Relaxed structures from a DFT study of Bi on Al's site in Al2O3 (R-3c)

They can include metastable forms and reference structures, such as a clean host or a free molecule. Learned potentials proposed many of the starting structures, and made any amorphous part.

A periodic cell (Al75BiO114), relaxed in r2SCAN:
190
Lattice="4.7594 10.9914 -4.332 7.1392 -9.6175 -4.332 -11.8986 -1.3739 -4.332" pbc="T T T"
O -0.728 -1.465 -11.986
O 1.631 0.102 -11.986
O -0.905 1.362 -11.986
Al -0.001 0 -11.081
Al 0.021 -2.759 -10.576
Al -2.401 1.36 -10.576
Al 2.377 1.398 -10.576
O -1.639 -2.844 -9.765
O 0.728 -1.258 -9.764
O -1.455 -0.002 -9.764
O 3.281 0.002 -9.765
O 0.724 1.26 -9.764
O -1.644 2.841 -9.765
O -1.644 -5.367 -9.746
O -3.83 -4.085 -9.745
O 0.924 -4.131 -9.731
O 3.11 -2.867 -9.739
O -4.038 -1.261 -9.739
O 5.451 -1.274 -9.745
O -4.04 1.264 -9.731
O 5.469 1.261 -9.746
O 3.114 2.866 -9.731
O -3.828 4.106 -9.746
O 0.926 4.127 -9.739
O -1.624 5.358 -9.745
Al 0.004 -5.492 -8.899
Al -4.762 -5.439 -8.911
Al -2.382 -1.372 -8.91
Al 2.378 -1.377 -8.91
Al 7.09 -1.404 -8.911
Al -4.759 2.742 -8.899
Al 0.002 2.748 -8.91
Al 4.753 2.749 -8.899
Al -2.33 6.842 -8.911
Al -4.717 -8.17 -8.416
Al -2.372 -4.114 -8.421
Al 2.378 -4.121 -8.414
Al -4.759 0 -8.414
Al -0.001 0 -8.428
Al 4.748 0.003 -8.421
Al 9.433 0 -8.416
Al -2.378 4.11 -8.421
Al 2.378 4.12 -8.414
Al -4.718 8.169 -8.416
O -0.91 -9.609 -7.578
O -5.485 -6.743 -7.58
O -0.722 -6.746 -7.574
O -3.294 -5.479 -7.572
O 1.46 -5.491 -7.571
O -5.487 -4.226 -7.587
O -0.726 -4.227 -7.585
O 4.026 -4.23 -7.58
O -3.105 -2.631 -7.588
O 1.646 -2.634 -7.587
O 6.402 -2.638 -7.587
O -5.677 -1.372 -7.58
O -0.922 -1.372 -7.593
O 3.829 -1.373 -7.588
O 8.58 -1.378 -7.58
O -3.105 -0.11 -7.587
O 1.647 -0.112 -7.593
O 6.391 -0.113 -7.572
O -5.486 1.48 -7.571
O -0.728 1.483 -7.593
O 4.023 1.485 -7.585
O -3.299 2.741 -7.585
O 1.456 2.743 -7.587
O 6.202 2.748 -7.574
O -5.482 3.997 -7.574
O -0.727 4.003 -7.588
O 4.024 4.01 -7.571
O 8.775 4.016 -7.578
O -7.867 5.592 -7.578
O -3.099 5.591 -7.572
O 1.649 5.602 -7.581
O -0.918 6.864 -7.587
O -3.098 8.12 -7.58
O -3.083 -8.326 -7.526
O 8.751 1.493 -7.526
O -5.67 6.832 -7.526
Al -7.131 -6.87 -6.737
Al 2.373 -6.864 -6.734
Al -2.366 -6.847 -6.721
Al -4.753 -2.745 -6.745
Al -0.003 -2.743 -6.745
Al 4.752 -2.743 -6.745
Al 9.514 -2.741 -6.737
Al -7.132 1.375 -6.734
Al -2.375 1.372 -6.745
Al 2.375 1.369 -6.745
Al 7.111 1.375 -6.721
Al -4.748 5.471 -6.721
Al -0.001 5.487 -6.745
Al 4.756 5.487 -6.734
Al -2.385 9.61 -6.737
Al -4.747 -5.498 -6.26
Al -0.001 -5.487 -6.254
Al 4.754 -5.49 -6.26
Al -7.133 -1.373 -6.26
Al -2.375 -1.371 -6.258
Al 2.373 -1.371 -6.258
Al 7.133 -1.361 -6.26
Al -4.752 2.743 -6.254
Al -0.001 2.741 -6.258
Al 4.751 2.743 -6.254
Al -2.389 6.859 -6.26
Al 2.376 6.863 -6.26
Al 2.357 -9.619 -6.25
Al -9.51 2.767 -6.25
Al 7.151 6.851 -6.25
O 3.045 -8.104 -5.402
O 0.899 -6.856 -5.405
O 5.694 -6.875 -5.428
O -1.65 -5.603 -5.412
O 3.106 -5.604 -5.415
O 7.858 -5.47 -5.444
O -8.667 -4.072 -5.444
O -4.034 -4.011 -5.422
O 0.728 -4.012 -5.418
O 5.481 -4.002 -5.419
O -1.466 -2.765 -5.439
O -6.207 -2.747 -5.419
O 3.299 -2.744 -5.421
O -8.802 -1.495 -5.428
O -4.027 -1.486 -5.421
O 0.719 -1.49 -5.428
O 5.489 -1.487 -5.422
O -6.407 0.111 -5.415
O -1.651 0.121 -5.428
O 3.126 0.113 -5.439
O -8.542 1.414 -5.402
O -3.839 1.374 -5.418
O 0.929 1.368 -5.428
O 5.676 1.373 -5.412
O -6.388 2.648 -5.405
O 3.109 2.637 -5.418
O -1.663 2.651 -5.439
O -4.029 4.23 -5.412
O 0.726 4.229 -5.421
O 5.486 4.207 -5.405
O -1.458 5.498 -5.422
O 3.299 5.492 -5.415
O 0.723 6.748 -5.419
O 5.495 6.689 -5.402
O 3.106 8.369 -5.428
O 0.806 9.541 -5.444
Al -2.387 -4.124 -4.58
Al 2.381 -4.122 -4.577
Al -4.761 -0.002 -4.577
Al -0.001 0 -4.556
Al 4.764 -0.005 -4.58
Al -2.379 4.128 -4.58
Al 2.377 4.123 -4.577
Al 4.672 -8.184 -4.542
Al -9.425 0.045 -4.542
Al 4.75 8.139 -4.542
Al 2.342 -6.86 -4.087
Al -0.007 -2.761 -4.107
Al 4.763 -2.759 -4.102
Al -4.772 -2.746 -4.102
Al -7.113 1.401 -4.087
Al -2.389 1.386 -4.107
Al 2.394 1.375 -4.107
Al 0.007 5.505 -4.102
Al 4.768 5.458 -4.087
O 3.847 -4.139 -3.264
O -3.133 -2.884 -3.263
O 1.665 -2.889 -3.275
O -5.509 -1.263 -3.264
O -0.819 -1.301 -3.328
O 4.062 -1.271 -3.264
O 1.535 -0.058 -3.328
O -3.336 0.002 -3.275
O -0.719 1.358 -3.328
O 1.668 2.887 -3.275
O -0.932 4.154 -3.263
O 1.66 5.401 -3.264
O 1.646 -5.391 -3.242
O -0.925 -4.128 -3.247
O -5.493 1.269 -3.242
O 4.035 1.263 -3.247
O -3.113 2.863 -3.247
O 3.844 4.121 -3.242
Al -2.468 -1.4 -2.441
Al 2.445 -1.438 -2.441
Al 0.021 2.836 -2.441
Bi -0.001 0 -1.563
O 1.133 -1.747 -1.061
O -2.08 -0.109 -1.061
O 0.945 1.855 -1.061

A periodic cell (Al151BiO228, charge +2), relaxed in r2SCAN:
380
Lattice="4.7594 8.2436 12.996 -4.7594 8.2436 -12.996 -11.8986 6.8697 8.664" pbc="T T T"
Al -4.763 8.24 -11.066
Al -7.142 9.614 -10.58
O -4.028 6.982 -9.75
O -4.03 9.506 -9.753
Al -9.514 10.986 -8.906
Al -4.76 8.243 -8.419
O -3.107 5.61 -7.58
O -3.108 8.133 -7.584
O -5.488 9.728 -7.583
O -8.062 10.991 -7.582
O -3.302 10.989 -7.585
O -10.25 12.253 -7.58
Al -7.138 9.616 -6.741
Al -2.385 6.876 -6.257
Al -9.517 10.983 -6.255
Al -4.761 10.988 -6.257
O -4.031 6.76 -5.415
O -6.41 8.356 -5.415
O -8.597 9.616 -5.415
O -3.837 9.617 -5.417
O -6.411 10.879 -5.417
O -8.788 12.472 -5.415
O -4.034 12.475 -5.419
O -10.969 13.724 -5.407
Al -2.393 4.128 -4.573
Al -4.761 8.246 -4.576
Al -11.888 12.348 -4.558
Al -7.137 12.361 -4.576
Al -2.39 12.36 -4.575
Al -4.765 5.502 -4.092
Al -7.138 9.618 -4.093
Al -2.383 9.617 -4.092
Al -14.288 13.728 -4.057
Al -9.511 13.739 -4.082
Al -4.766 13.737 -4.094
O -5.684 12.365 -3.251
O -12.629 13.632 -3.256
O -3.117 13.621 -3.252
O -15.008 15.227 -3.259
O -10.247 15.226 -3.25
O -3.116 5.391 -3.246
O -5.489 6.984 -3.249
O -8.062 8.246 -3.248
O -3.304 8.246 -3.249
O -10.249 9.506 -3.247
O -5.49 9.507 -3.248
O -7.869 11.102 -3.249
O -3.111 11.101 -3.25
O -10.441 12.367 -3.247
O -7.867 13.628 -3.248
Al -7.137 6.873 -2.417
Al -2.387 6.88 -2.406
Al -9.518 10.992 -2.416
Al -4.76 10.992 -2.413
Al -11.894 15.113 -2.404
Al -7.138 15.114 -2.409
Al -2.414 15.096 -2.402
Al -2.41 4.146 -1.921
Al -4.759 8.247 -1.928
Al -11.9 12.367 -1.919
Al -7.137 12.37 -1.929
Al -2.383 12.358 -1.922
Al -14.279 16.486 -1.913
O -1.477 2.75 -1.076
O -4.038 4.012 -1.082
O -1.656 5.61 -1.08
O -3.841 6.871 -1.081
O -6.409 8.132 -1.085
O -1.653 8.132 -1.081
O -8.793 9.729 -1.08
O -4.032 9.73 -1.081
O -10.977 10.994 -1.085
O -6.218 10.995 -1.085
O -1.459 10.989 -1.081
O -13.549 12.255 -1.083
O -8.79 12.256 -1.085
O -4.032 12.254 -1.083
O -1.655 13.849 -1.083
O -11.17 13.853 -1.085
O -6.411 13.853 -1.084
O -13.356 15.113 -1.089
O -8.597 15.118 -1.087
O -3.843 15.113 -1.083
O -11.172 16.378 -1.087
Al -7.133 9.623 -0.269
Al -9.516 13.749 -0.253
Al -4.76 5.496 -0.247
Al -2.381 9.618 -0.241
Al -14.279 13.741 -0.241
Al -4.764 13.739 -0.243
Al -7.126 6.86 0.225
Al -2.381 6.872 0.241
Al -9.516 11.012 0.225
Al -4.751 10.996 0.236
Al -0.001 10.984 0.246
Al -11.901 15.119 0.24
Al -7.136 15.121 0.238
Al -0.003 2.758 0.273
Al -2.385 15.106 0.252
O -0.916 1.371 1.074
O -3.109 2.634 1.083
O -5.484 4.231 1.077
O -0.732 4.235 1.089
O -3.299 5.493 1.082
O -5.488 6.757 1.085
O -0.731 6.758 1.083
O -7.857 8.36 1.07
O -3.106 8.354 1.084
O -10.45 9.627 1.07
O -5.675 9.616 1.081
O -0.923 9.615 1.085
O -12.629 10.889 1.08
O -7.866 10.884 1.085
O -3.109 10.879 1.086
O -10.247 12.482 1.082
O -5.487 12.476 1.082
O -0.729 12.473 1.085
O -12.821 13.746 1.08
O -8.061 13.749 1.074
O -3.302 13.737 1.085
O -10.248 15.01 1.079
O -5.488 15.002 1.082
O -0.729 15 1.083
O -12.629 16.6 1.08
O -7.869 16.602 1.082
O -3.109 16.598 1.086
O -10.444 17.865 1.082
Al -9.52 8.245 1.768
Al -2.377 4.116 1.928
Al -4.743 8.237 1.918
Al -0.003 8.243 1.925
Al -11.9 12.387 1.917
Al -7.132 12.387 1.912
Al -2.38 12.363 1.927
Al -14.28 16.488 1.923
Al -9.519 16.499 1.922
Al -4.761 16.487 1.926
Al -4.731 5.483 2.39
Al -0.002 5.495 2.413
Al -7.088 9.639 2.371
Al -2.374 9.62 2.408
Al -11.942 9.653 2.371
Al -4.752 13.744 2.408
Al -0.001 13.737 2.416
Al -9.522 13.773 2.387
Al -11.903 17.857 2.407
Al -7.138 17.855 2.406
O -1.648 2.855 3.246
O -3.832 4.115 3.247
O 0.922 4.118 3.244
O -6.379 5.35 3.235
O -1.651 5.381 3.248
O -8.709 6.958 3.192
O -4.031 6.98 3.248
O 0.726 6.979 3.245
O -11.039 8.186 3.192
O -6.217 8.246 3.248
O -1.46 8.242 3.249
O 0.728 9.505 3.249
O -8.81 9.59 3.192
O -11.171 11.104 3.247
O -8.583 12.412 3.233
O -11.169 13.631 3.247
O -6.403 13.632 3.249
O -13.549 15.225 3.248
O -8.788 15.234 3.247
O -4.028 15.226 3.249
O -10.976 16.49 3.246
O -6.216 16.487 3.249
O -1.456 16.487 3.247
O -4.031 17.749 3.249
O -13.551 17.751 3.248
O -8.789 17.753 3.249
O -4.03 9.507 3.252
O -6.409 11.107 3.254
O -1.65 11.103 3.251
O -13.357 12.367 3.25
O -3.836 12.368 3.25
O 0.922 12.364 3.252
O -1.65 13.628 3.25
O -11.171 19.346 3.25
Al 0 2.744 4.091
Al -7.001 6.803 4.068
Al -2.373 6.863 4.09
Al -4.747 11.001 4.092
Al -0.001 10.989 4.09
Al -9.529 11.146 4.066
Al -11.901 15.123 4.089
Al -7.137 15.121 4.089
Al -2.379 15.114 4.092
Al -9.519 19.224 4.092
Al -2.376 4.116 4.573
Al -0.006 8.243 4.571
Al -4.727 8.262 4.578
Al -11.93 12.385 4.576
Al -7.115 12.383 4.571
Al -2.372 12.372 4.575
Al -9.518 16.486 4.571
Al -4.756 16.486 4.574
Al -11.902 20.572 4.577
Bi -9.519 8.244 4.657
O -0.729 4.006 5.411
O -7.865 5.631 5.4
O -3.101 5.604 5.412
O 1.644 5.603 5.41
O -5.648 6.857 5.413
O -0.922 6.868 5.413
O -3.099 8.134 5.419
O 1.644 8.128 5.407
O -7.677 8.154 5.448
O -5.47 9.741 5.423
O -0.726 9.73 5.415
O -10.362 9.884 5.448
O -12.839 11.002 5.422
O -8.083 10.983 5.4
O -3.292 10.996 5.419
O 1.459 10.993 5.415
O -10.253 12.289 5.412
O -5.484 12.256 5.422
O -0.725 12.256 5.417
O -7.867 13.849 5.416
O -12.635 13.857 5.418
O -3.107 13.852 5.416
O -10.444 15.12 5.413
O -5.681 15.114 5.416
O -0.921 15.114 5.414
O -12.631 16.375 5.415
O -7.868 16.375 5.415
O -3.107 16.376 5.414
O -10.249 17.965 5.418
O -5.488 17.971 5.415
O -12.825 19.225 5.418
O -8.063 19.231 5.422
O -10.248 20.477 5.423
Al -4.73 5.474 6.261
Al -0.01 5.488 6.254
Al -12.003 9.634 6.317
Al -2.368 9.618 6.26
Al -7.072 9.7 6.318
Al -4.753 13.75 6.259
Al 0 13.743 6.256
Al -9.516 13.774 6.261
Al -11.905 17.852 6.261
Al -7.133 17.854 6.259
Al 2.351 6.85 6.72
Al -2.375 6.871 6.742
Al -4.721 11.009 6.746
Al -0.004 10.999 6.739
Al -11.904 15.115 6.742
Al -7.133 15.115 6.741
Al -2.377 15.116 6.74
Al -9.525 19.195 6.746
Al -7.087 6.848 6.791
Al -9.526 11.047 6.79
O -8.788 6.77 7.54
O -11.159 8.346 7.539
O -8.608 9.613 7.54
O -1.462 5.494 7.58
O -4.029 6.756 7.581
O 0.72 6.755 7.578
O -6.396 8.365 7.599
O -1.65 8.356 7.582
O -3.832 9.622 7.585
O 0.915 9.622 7.582
O -11.184 10.886 7.598
O -6.397 10.896 7.59
O -1.649 10.883 7.583
O -8.78 12.491 7.588
O -4.023 12.485 7.586
O 0.728 12.479 7.582
O -10.975 13.74 7.581
O -6.214 13.743 7.583
O -1.456 13.742 7.582
O -8.788 15.004 7.582
O -4.028 15.004 7.582
O -11.171 16.595 7.583
O -6.408 16.597 7.583
O -8.594 17.851 7.586
O -11.17 19.116 7.585
O -6.409 19.119 7.583
O -8.783 20.701 7.59
O -10.975 21.965 7.6
Al -9.518 8.243 8.439
Al -4.739 8.245 8.434
Al -0.005 8.24 8.421
Al -11.909 12.38 8.433
Al -7.129 12.383 8.438
Al -2.373 12.37 8.425
Al -9.521 16.484 8.426
Al -4.756 16.488 8.418
Al -11.909 20.59 8.435
Al -7.125 9.615 8.938
Al -2.375 9.623 8.909
Al 2.353 9.629 8.903
Al -9.522 13.744 8.914
Al -4.753 13.744 8.907
Al -7.139 17.854 8.908
O -0.729 6.982 9.746
O -8.063 8.241 9.737
O -3.299 8.247 9.747
O 1.459 8.245 9.748
O -10.244 9.504 9.736
O -0.728 9.507 9.748
O -7.871 11.099 9.739
O -3.107 11.106 9.748
O -10.441 12.364 9.746
O -5.681 12.369 9.75
O -0.921 12.368 9.749
O -7.869 13.627 9.75
O -10.249 15.224 9.749
O -5.488 15.225 9.749
O -8.061 16.485 9.75
O -10.248 17.747 9.748
O -7.867 19.344 9.75
O -5.482 9.51 9.754
O 1.648 11.106 9.752
O -3.108 13.631 9.751
O -10.441 20.601 9.755
Al -9.52 10.994 10.592
Al -4.754 10.996 10.59
Al -0.008 10.991 10.59
Al -7.139 15.113 10.581
Al -9.519 19.229 10.591
Al -4.757 8.247 11.077
Al -0.007 8.247 11.073
Al -7.14 12.364 11.077
Al -2.378 12.366 11.069
Al -9.524 16.485 11.071
Al -4.759 16.488 11.06
O -1.653 8.135 11.913
O 3.091 8.132 11.92
O -8.789 9.729 11.906
O -4.031 9.732 11.915
O 0.725 9.73 11.914
O -6.219 10.993 11.913
O -1.46 10.993 11.913
O -8.791 12.253 11.911
O -4.03 12.254 11.912
O -6.413 13.851 11.911
O -1.652 13.852 11.915
O -8.599 15.112 11.913
O -3.839 15.117 11.916
O -6.409 16.375 11.916
O -8.792 17.971 11.912
Al -9.528 13.736 12.745
Al -4.759 13.734 12.728
Al -7.146 17.865 12.728
Al -7.14 9.619 12.754
Al -2.379 9.619 12.753
Al 2.362 9.615 12.771
Al -9.524 10.987 13.236
Al -4.759 10.985 13.234
Al -0.003 10.988 13.237
Al -7.159 15.107 13.222
Al -9.528 19.241 13.236
O -0.923 9.618 14.08
O -7.873 10.878 14.076
O -3.111 10.882 14.078
O -5.495 12.473 14.076
O -8.066 13.738 14.079
O -3.302 13.738 14.081
O -5.493 14.991 14.066
O -7.872 16.6 14.081
Al -7.157 12.355 14.913
Al -2.368 12.351 14.91
Al -9.54 16.482 14.909
Al -4.769 13.686 15.367
O -1.652 11.096 16.246
O -8.6 12.365 16.243
O -6.411 13.627 16.243
O -8.837 15.214 16.229
O -8.793 17.749 16.25
O -3.836 12.365 16.25
Al -7.268 15.027 17.063
Al -2.376 12.337 17.568
O -7.896 13.828 18.409
O -5.759 14.937 18.444
O -7.849 16.36 18.395
Al -4.722 13.64 19.314
Al -7.185 15.078 19.787

A periodic cell (Al151BiO228, charge +1, net moment 1 μB), relaxed in r2SCAN:
380
Lattice="4.7594 8.2436 12.996 -4.7594 8.2436 -12.996 -11.8986 6.8697 8.664" pbc="T T T"
Al -4.762 8.24 -11.071
Al -7.141 9.615 -10.584
O -4.028 6.983 -9.751
O -4.029 9.506 -9.756
Al -9.515 10.987 -8.906
Al -4.759 8.242 -8.423
O -3.109 5.611 -7.582
O -3.109 8.134 -7.585
O -5.487 9.726 -7.585
O -8.059 10.988 -7.583
O -3.301 10.988 -7.587
O -10.247 12.244 -7.58
Al -7.137 9.616 -6.741
Al -2.386 6.876 -6.258
Al -9.518 10.98 -6.256
Al -4.761 10.987 -6.259
O -4.034 6.763 -5.417
O -6.411 8.355 -5.416
O -8.597 9.615 -5.415
O -3.84 9.617 -5.418
O -6.411 10.877 -5.418
O -8.786 12.468 -5.416
O -4.036 12.472 -5.421
O -10.965 13.725 -5.408
Al -2.391 4.132 -4.574
Al -4.763 8.247 -4.575
Al -11.89 12.353 -4.563
Al -7.137 12.359 -4.574
Al -2.393 12.358 -4.576
Al -4.767 5.504 -4.091
Al -7.141 9.617 -4.092
Al -2.385 9.617 -4.093
Al -14.295 13.724 -4.066
Al -9.512 13.738 -4.084
Al -4.77 13.735 -4.094
O -7.871 11.101 -3.251
O -3.115 11.098 -3.25
O -5.686 12.363 -3.251
O -12.633 13.633 -3.262
O -15.008 15.227 -3.263
O -3.126 5.397 -3.244
O -5.493 6.986 -3.25
O -8.063 8.245 -3.249
O -3.308 8.248 -3.25
O -10.249 9.506 -3.248
O -5.493 9.507 -3.25
O -10.442 12.366 -3.248
O -7.867 13.626 -3.248
O -3.129 13.612 -3.249
O -10.242 15.223 -3.244
Al -7.14 6.873 -2.41
Al -2.389 6.882 -2.406
Al -9.519 10.991 -2.411
Al -4.764 10.991 -2.41
Al -11.895 15.111 -2.409
Al -7.139 15.112 -2.407
Al -2.425 15.092 -2.407
Al -2.413 4.15 -1.922
Al -4.764 8.247 -1.926
Al -11.9 12.364 -1.92
Al -7.14 12.367 -1.927
Al -2.386 12.356 -1.923
Al -14.278 16.486 -1.923
O -1.477 2.755 -1.078
O -4.04 4.014 -1.081
O -1.661 5.616 -1.077
O -3.844 6.874 -1.08
O -6.412 8.134 -1.084
O -1.656 8.135 -1.082
O -8.793 9.731 -1.084
O -4.034 9.73 -1.082
O -10.979 10.993 -1.084
O -6.219 10.994 -1.087
O -1.462 10.987 -1.08
O -13.549 12.255 -1.084
O -8.792 12.256 -1.087
O -4.035 12.253 -1.082
O -1.662 13.843 -1.077
O -11.172 13.852 -1.087
O -6.412 13.852 -1.084
O -13.357 15.113 -1.092
O -8.597 15.117 -1.085
O -3.847 15.112 -1.083
O -11.173 16.378 -1.088
Al -7.139 9.623 -0.256
Al -9.517 13.744 -0.25
Al -4.765 5.499 -0.244
Al -2.385 9.618 -0.24
Al -14.278 13.741 -0.242
Al -4.765 13.738 -0.241
Al -7.136 6.869 0.236
Al -2.385 6.874 0.242
Al -9.519 11 0.236
Al -4.756 10.995 0.238
Al -0.002 10.982 0.246
Al -11.9 15.118 0.238
Al -7.138 15.12 0.24
Al -2.385 15.106 0.249
Al -0.002 2.766 0.263
O -0.913 1.373 1.069
O -3.107 2.634 1.083
O -5.483 4.23 1.079
O -0.734 4.237 1.094
O -3.299 5.493 1.082
O -5.488 6.757 1.083
O -0.733 6.76 1.085
O -7.864 8.364 1.074
O -3.107 8.357 1.083
O -10.451 9.62 1.074
O -5.676 9.621 1.081
O -0.923 9.615 1.086
O -12.633 10.886 1.08
O -7.862 10.893 1.073
O -3.109 10.88 1.085
O -10.248 12.484 1.079
O -5.487 12.479 1.082
O -0.73 12.47 1.087
O -12.823 13.745 1.077
O -8.061 13.75 1.076
O -3.303 13.738 1.086
O -10.248 15.011 1.076
O -5.488 15.004 1.082
O -0.734 14.997 1.089
O -12.63 16.599 1.078
O -7.868 16.602 1.083
O -3.108 16.598 1.085
O -10.443 17.864 1.08
Al -2.378 4.118 1.928
Al -9.52 8.245 1.872
Al -4.749 8.243 1.92
Al 0 8.243 1.926
Al -11.903 12.38 1.917
Al -7.135 12.383 1.914
Al -2.381 12.363 1.927
Al -14.28 16.488 1.923
Al -9.52 16.497 1.921
Al -4.761 16.487 1.925
Al -4.735 5.488 2.395
Al 0.001 5.494 2.414
Al -11.927 9.635 2.383
Al -7.112 9.635 2.383
Al -2.373 9.619 2.409
Al -4.753 13.743 2.408
Al 0.001 13.736 2.417
Al -9.525 13.768 2.391
Al -11.904 17.857 2.405
Al -7.138 17.857 2.407
O -1.646 2.853 3.246
O -3.83 4.116 3.248
O 0.924 4.116 3.244
O -6.381 5.354 3.236
O -8.706 6.951 3.183
O -4.017 6.98 3.242
O 0.729 6.979 3.246
O -11.046 8.187 3.183
O -6.196 8.247 3.235
O 0.73 9.505 3.25
O -8.806 9.595 3.183
O -11.183 11.123 3.234
O -13.364 12.374 3.25
O -8.585 12.408 3.234
O -11.176 13.642 3.239
O -6.403 13.634 3.249
O -13.552 15.228 3.247
O -8.789 15.233 3.248
O -4.027 15.226 3.249
O -10.978 16.491 3.244
O -6.215 16.487 3.248
O -1.456 16.488 3.245
O -13.554 17.749 3.246
O -4.03 17.749 3.249
O -8.79 17.752 3.248
O -11.174 19.338 3.25
O -1.647 5.38 3.25
O -1.455 8.242 3.25
O -4.02 9.509 3.253
O -6.405 11.109 3.253
O -1.648 11.104 3.25
O -3.834 12.368 3.25
O 0.922 12.363 3.254
O -1.649 13.629 3.252
Al 0.003 2.743 4.089
Al -7.025 6.823 4.059
Al -2.37 6.862 4.091
Al -4.745 10.998 4.091
Al 0.001 10.989 4.092
Al -9.534 11.115 4.058
Al -11.902 15.126 4.088
Al -7.137 15.119 4.089
Al -2.378 15.115 4.091
Al -9.522 19.226 4.091
Al -2.372 4.113 4.572
Al -0.002 8.243 4.572
Al -4.726 8.251 4.577
Al -11.921 12.391 4.575
Al -7.122 12.378 4.571
Al -2.37 12.372 4.575
Al -9.517 16.488 4.569
Al -4.755 16.486 4.573
Al -11.911 20.578 4.576
Bi -9.519 8.244 4.808
O -0.726 4.004 5.411
O -7.866 5.625 5.402
O -3.087 5.598 5.416
O 1.645 5.602 5.408
O -5.606 6.824 5.4
O -0.916 6.867 5.415
O -7.537 8.141 5.443
O -3.092 8.132 5.419
O 1.645 8.127 5.408
O -5.443 9.749 5.425
O -0.724 9.73 5.415
O -10.421 10.011 5.442
O -12.859 11.021 5.424
O -8.077 10.985 5.402
O -3.282 11.002 5.421
O 1.458 10.993 5.416
O -10.246 12.341 5.399
O -5.481 12.259 5.42
O -0.724 12.257 5.417
O -12.638 13.863 5.417
O -7.86 13.855 5.416
O -3.106 13.854 5.416
O -10.447 15.132 5.415
O -5.677 15.116 5.416
O -0.92 15.114 5.413
O -12.635 16.377 5.414
O -7.866 16.376 5.414
O -3.106 16.377 5.413
O -10.25 17.957 5.419
O -5.486 17.968 5.416
O -12.83 19.222 5.417
O -8.061 19.229 5.42
O -10.254 20.452 5.424
Al -4.72 5.467 6.257
Al -0.006 5.487 6.254
Al -2.365 9.618 6.26
Al -12.003 9.651 6.304
Al -7.057 9.692 6.305
Al -4.754 13.749 6.258
Al 0.001 13.744 6.256
Al -9.514 13.786 6.257
Al -11.907 17.852 6.259
Al -7.133 17.856 6.257
Al -2.371 6.871 6.742
Al 2.358 6.851 6.724
Al -4.717 11.008 6.743
Al 0 10.999 6.74
Al -11.906 15.116 6.741
Al -7.13 15.116 6.74
Al -2.378 15.115 6.739
Al -9.527 19.192 6.743
Al -7.069 6.857 6.77
Al -9.542 11.057 6.769
O -8.791 6.775 7.52
O -11.154 8.347 7.52
O -8.61 9.608 7.52
O -1.459 5.491 7.581
O -4.02 6.753 7.587
O 0.722 6.753 7.58
O -6.38 8.365 7.62
O -1.646 8.356 7.582
O -3.825 9.622 7.588
O 0.916 9.622 7.582
O -11.191 10.899 7.619
O -6.392 10.893 7.587
O -1.645 10.884 7.585
O -8.783 12.493 7.588
O -4.021 12.486 7.586
O 0.727 12.482 7.582
O -10.978 13.748 7.587
O -6.213 13.742 7.583
O -1.458 13.743 7.582
O -8.786 15.008 7.581
O -4.028 15.005 7.582
O -11.173 16.594 7.586
O -6.407 16.598 7.582
O -8.595 17.85 7.586
O -11.174 19.111 7.587
O -6.409 19.119 7.582
O -8.787 20.699 7.587
O -10.984 21.953 7.621
Al -9.518 8.243 8.424
Al -4.732 8.243 8.438
Al -0.002 8.24 8.422
Al -11.912 12.387 8.437
Al -7.132 12.378 8.433
Al -2.373 12.37 8.427
Al -9.522 16.484 8.428
Al -4.757 16.487 8.422
Al -11.914 20.585 8.439
Al -7.118 9.61 8.929
Al -2.373 9.624 8.909
Al 2.361 9.626 8.903
Al -9.521 13.743 8.912
Al -4.754 13.743 8.908
Al -7.139 17.855 8.908
O -0.731 6.981 9.746
O -8.063 8.241 9.732
O -3.296 8.247 9.749
O 1.45 8.248 9.749
O -10.243 9.504 9.732
O -7.869 11.095 9.734
O -3.106 11.107 9.749
O -5.68 12.367 9.748
O -0.922 12.369 9.748
O -7.868 13.626 9.748
O -3.108 13.631 9.75
O -10.247 15.224 9.75
O -5.488 15.225 9.748
O -8.061 16.484 9.749
O -10.248 17.746 9.749
O -7.868 19.345 9.748
O -5.478 9.511 9.76
O -0.73 9.508 9.75
O 1.645 11.107 9.751
O -10.44 12.369 9.752
O -10.442 20.597 9.761
Al -9.517 10.993 10.587
Al -4.753 10.997 10.592
Al -0.008 10.992 10.589
Al -7.138 15.113 10.587
Al -9.518 19.227 10.593
Al -4.757 8.247 11.079
Al -0.008 8.249 11.072
Al -7.137 12.366 11.075
Al -2.379 12.368 11.072
Al -9.52 16.485 11.073
Al -4.76 16.488 11.068
O -1.653 8.134 11.914
O 3.09 8.128 11.92
O -8.788 9.727 11.903
O -4.029 9.731 11.917
O 0.726 9.731 11.915
O -6.219 10.993 11.911
O -1.46 10.993 11.913
O -8.789 12.251 11.909
O -4.031 12.254 11.91
O -6.411 13.85 11.912
O -1.652 13.853 11.912
O -8.598 15.11 11.911
O -3.838 15.116 11.913
O -6.411 16.374 11.913
O -8.792 17.973 11.91
Al -9.521 13.737 12.747
Al -4.758 13.738 12.741
Al -7.143 17.861 12.741
Al -7.14 9.619 12.752
Al -2.379 9.62 12.755
Al 2.367 9.615 12.765
Al -9.521 10.987 13.234
Al -4.758 10.988 13.236
Al -0.001 10.99 13.238
Al -7.147 15.111 13.232
Al -9.525 19.238 13.238
O -0.921 9.618 14.079
O -7.871 10.877 14.073
O -3.109 10.88 14.079
O -5.491 12.471 14.076
O -8.066 13.736 14.076
O -3.297 13.729 14.069
O -5.486 14.994 14.07
O -7.882 16.6 14.069
Al -7.149 12.357 14.914
Al -2.37 12.356 14.912
Al -9.534 16.482 14.911
Al -4.761 13.709 15.379
O -1.65 11.095 16.246
O -8.607 12.354 16.236
O -3.836 12.361 16.249
O -6.421 13.609 16.23
O -8.832 15.214 16.23
O -8.796 17.752 16.249
Al -7.238 15.039 17.055
Al -2.377 12.346 17.568
O -7.946 13.809 18.396
O -5.84 14.823 18.439
O -7.854 16.365 18.398
Al -4.737 13.633 19.301
Al -7.186 15.059 19.766
